Relaxed surfaces of ZrPbPt (F-43m)

Miller indices refer to the conventional cell with roughly a = 6.4 Å. A slab's termination, or an adsorbate's site, needn't be the most stable one. Unless it was free, the lattice is the bulk crystal's, which may come from another functional.

A (100) slab (10 Pb, 10 Pt and 10 Zr atoms), relaxed in r2SCAN+rVV10:
30
Lattice="6.4406 0 0 0 6.4406 0 0 0 31.1016" pbc="T T F"
Pt 1.61 4.83 7.873
Pb 3.419 0.198 8.882
Pb 6.242 3.022 8.882
Zr 3.172 3.268 9.234
Zr 0.048 6.393 9.234
Pt 1.61 1.61 10.741
Pt 4.83 4.83 10.741
Zr 0.002 3.223 12.3
Zr 3.218 6.438 12.3
Pb 6.438 0.002 12.358
Pb 3.223 3.218 12.358
Pt 4.83 1.61 13.933
Pt 1.61 4.83 13.937
Zr 0.001 0 15.551
Pb 3.222 0 15.551
Zr 3.219 3.22 15.551
Pb 6.439 3.22 15.551
Pt 1.61 1.61 17.165
Pt 4.83 4.83 17.168
Pb 3.223 3.223 18.744
Pb 6.438 6.438 18.744
Zr 3.218 0.002 18.801
Zr 0.002 3.218 18.801
Pt 4.83 1.61 20.36
Pt 1.61 4.83 20.36
Zr 0.048 0.048 21.868
Zr 3.172 3.172 21.868
Pb 6.242 3.419 22.22
Pb 3.419 6.242 22.22
Pt 1.61 1.61 23.229

A (100) slab (5 Pb, 5 Pt and 5 Zr atoms), relaxed in r2SCAN+rVV10 with the first 6 atoms held:
15
Lattice="4.5542 0 0 0 4.5542 0 0 0 29.4915" pbc="T T F"
Zr 0 0 12.33
Pb 2.277 2.277 12.33
Pt 0 2.277 13.941
Pb 0 0 15.551
Zr 2.277 2.277 15.551
Pt 2.277 0 17.161
Pt 0 2.277 7.707
Pb 0 0 9.056
Zr 2.277 2.277 9.137
Pt 2.277 0 10.742
Pb 2.277 2.277 18.744
Zr 0 0 18.784
Pt 0 2.277 20.353
Zr 2.277 2.277 21.866
Pb 0 0 22.194

A (111) slab (4 Pb, 4 Pt and 4 Zr atoms), relaxed in r2SCAN+rVV10 with the first 6 atoms held:
12
Lattice="4.5542 0 0 -2.2771 3.9441 0 0 0 28.0148" pbc="T T F"
Pb 2.277 1.315 11.219
Pt 0 0 12.148
Zr 0 2.629 13.078
Pb 0 0 14.937
Pt 0 2.629 15.867
Zr 2.277 1.315 16.796
Pb 0 2.629 7.636
Pt 2.277 1.315 8.464
Zr 0 0 9.304
Pb 0 2.629 18.652
Pt 2.277 1.315 19.686
Zr 0 0 20.359

A (110) slab (7 Pb, 7 Pt and 7 Zr atoms), relaxed in r2SCAN+rVV10:
21
Lattice="4.5542 0 0 0 6.4406 0 0 0 28.6627" pbc="T T F"
Pb 0 3.427 7.123
Pt 2.277 1.613 7.644
Zr 0 0.082 7.651
Zr 2.277 3.166 9.723
Pt 0 4.805 9.747
Pb 2.277 6.363 9.833
Pb 0 3.198 12.033
Pt 2.277 1.575 12.067
Zr 0 6.417 12.066
Zr 2.277 3.187 14.331
Pt 0 4.8 14.331
Pb 2.277 6.4 14.331
Pt 2.277 1.575 16.596
Pb 0 3.198 16.63
Zr 0 6.417 16.596
Pb 2.277 6.363 18.83
Zr 2.277 3.166 18.94
Pt 0 4.805 18.916
Zr 0 0.082 21.012
Pt 2.277 1.613 21.019
Pb 0 3.427 21.539

A (331) slab (10 Pb, 10 Pt and 10 Zr atoms), relaxed in r2SCAN+rVV10 with the first 12 atoms held:
30
Lattice="4.5542 0 0 2.2771 9.9257 0 0 0 29.0371" pbc="T T F"
Pb 4.554 4.179 11.933
Pt 2.277 2.612 12.302
Zr 4.554 1.045 12.672
Pb 2.277 7.836 13.41
Pt 4.554 6.269 13.78
Zr 2.277 4.702 14.149
Pb 2.277 1.567 14.888
Pt 0 0 15.257
Zr 4.554 8.358 15.627
Pb 4.554 5.224 16.366
Pt 2.277 3.657 16.735
Zr 4.554 2.09 17.104
Pb 4.554 3.009 7.576
Pt 2.277 1.499 8.051
Zr 2.277 9.874 8.368
Pb 2.277 6.852 8.602
Pt 4.554 5.204 9.353
Zr 2.277 3.715 9.644
Pb 2.277 0.467 10.563
Pt 2.277 8.827 10.807
Zr 4.554 7.263 11.141
Pb 2.277 8.902 17.873
Pt 4.554 7.324 18.232
Zr 2.277 5.765 18.573
Pb 2.277 2.523 19.265
Pt 4.554 1.009 19.804
Zr 4.554 9.391 20.053
Pt 2.277 4.733 20.966
Pb 4.554 6.543 21.121
Zr 4.554 3.337 21.204
